Relaxed crystal structures

Ni3OsP2 (P-4m2), relaxed in r2SCAN:
{"group": "P-4m2", "cell": {"a": 3.742, "c": 5.313}, "sites": [["Os", "1a", 0, 0, 0], ["Ni", "1b", 0.5, 0.5, 0], ["Ni", "1c", 0.5, 0.5, 0.5], ["Ni", "1d", 0, 0, 0.5], ["P", "2g", 0, 0.5, 0.2531]]}

FeNi2P (I-4), relaxed in r2SCAN:
{"group": "I-4", "cell": {"a": 8.938, "c": 4.41}, "sites": [["Fe", "8g", 0.079, 0.1072, 0.2214], ["Ni", "8g", 0.3642, 0.0334, 0.98], ["Ni", "8g", 0.1659, 0.2194, 0.7448], ["P", "8g", 0.2923, 0.0514, 0.4849]]}

Ni4OsIr3 (P-4m2), relaxed in r2SCAN:
{"group": "P-4m2", "cell": {"a": 3.63, "c": 7.489}, "sites": [["Os", "1a", 0, 0, 0], ["Ir", "1c", 0.5, 0.5, 0.5], ["Ir", "2g", 0, 0.5, 0.2467], ["Ni", "1b", 0.5, 0.5, 0], ["Ni", "1d", 0, 0, 0.5], ["Ni", "2g", 0, 0.5, 0.7512]]}

Ni3OsIr4 (P-4m2), relaxed in r2SCAN:
{"group": "P-4m2", "cell": {"a": 3.715, "c": 7.5}, "sites": [["Os", "1a", 0, 0, 0], ["Ni", "1c", 0.5, 0.5, 0.5], ["Ni", "2g", 0, 0.5, 0.2493], ["Ir", "1b", 0.5, 0.5, 0], ["Ir", "1d", 0, 0, 0.5], ["Ir", "2g", 0, 0.5, 0.7473]]}

Ni3Ir5 (P-4m2), relaxed in r2SCAN:
{"group": "P-4m2", "cell": {"a": 3.713, "c": 7.518}, "sites": [["Ir", "1a", 0, 0, 0], ["Ni", "1c", 0.5, 0.5, 0.5], ["Ni", "2g", 0, 0.5, 0.2526], ["Ir", "1b", 0.5, 0.5, 0], ["Ir", "1d", 0, 0, 0.5], ["Ir", "2g", 0, 0.5, 0.7461]]}

Ni2OsIr2Pt (P4/mmm), relaxed in r2SCAN:
{"group": "P4/mmm", "cell": {"a": 2.701, "c": 10.899}, "sites": [["Os", "1a", 0, 0, 0], ["Ir", "2h", 0.5, 0.5, 0.1724], ["Ni", "2g", 0, 0, 0.3353], ["Pt", "1d", 0.5, 0.5, 0.5]]}

Ni3OsIr2Pt2 (P4/mmm), relaxed in r2SCAN:
{"group": "P4/mmm", "cell": {"a": 2.702, "c": 14.488}, "sites": [["Os", "1a", 0, 0, 0], ["Ir", "2h", 0.5, 0.5, 0.1295], ["Ni", "2g", 0, 0, 0.2525], ["Pt", "2h", 0.5, 0.5, 0.377], ["Ni", "1b", 0, 0, 0.5]]}

Ni3OsIr2Pt2 (P4/nmm), relaxed in r2SCAN:
{"group": "P4/nmm", "origin": 2, "cell": {"a": 2.703, "c": 28.937}, "sites": [["Ir", "2c", 0.25, 0.25, 0.0348], ["Os", "2c", 0.25, 0.25, 0.9001], ["Ir", "2c", 0.25, 0.25, 0.1648], ["Ni", "2c", 0.25, 0.25, 0.7736], ["Pt", "2c", 0.25, 0.25, 0.2886], ["Ni", "2c", 0.25, 0.25, 0.6499], ["Pt", "2c", 0.25, 0.25, 0.412], ["Ni", "2c", 0.25, 0.25, 0.5259]]}

Ni3OsIr2Pt2 (Pmm2), relaxed in r2SCAN:
{"group": "Pmm2", "cell": {"a": 3.754, "b": 3.748, "c": 7.524}, "sites": [["Ni", "1a", 0, 0, 0], ["Pt", "1d", 0.5, 0.5, 0.0008], ["Ni", "1b", 0, 0.5, 0.2559], ["Pt", "1c", 0.5, 0, 0.2549], ["Ni", "1d", 0.5, 0.5, 0.5027], ["Os", "1a", 0, 0, 0.5002], ["Ir", "1c", 0.5, 0, 0.7439], ["Ir", "1b", 0, 0.5, 0.7393]]}

Ni3OsIr2Pt2 (P4mm), relaxed in r2SCAN:
{"group": "P4mm", "cell": {"a": 2.695, "c": 14.524}, "sites": [["Ir", "1a", 0, 0, 0], ["Ir", "1b", 0.5, 0.5, 0.1357], ["Os", "1a", 0, 0, 0.2656], ["Ni", "1b", 0.5, 0.5, 0.3835], ["Pt", "1a", 0, 0, 0.5091], ["Ni", "1b", 0.5, 0.5, 0.6322], ["Pt", "1a", 0, 0, 0.7555], ["Ni", "1b", 0.5, 0.5, 0.8812]]}
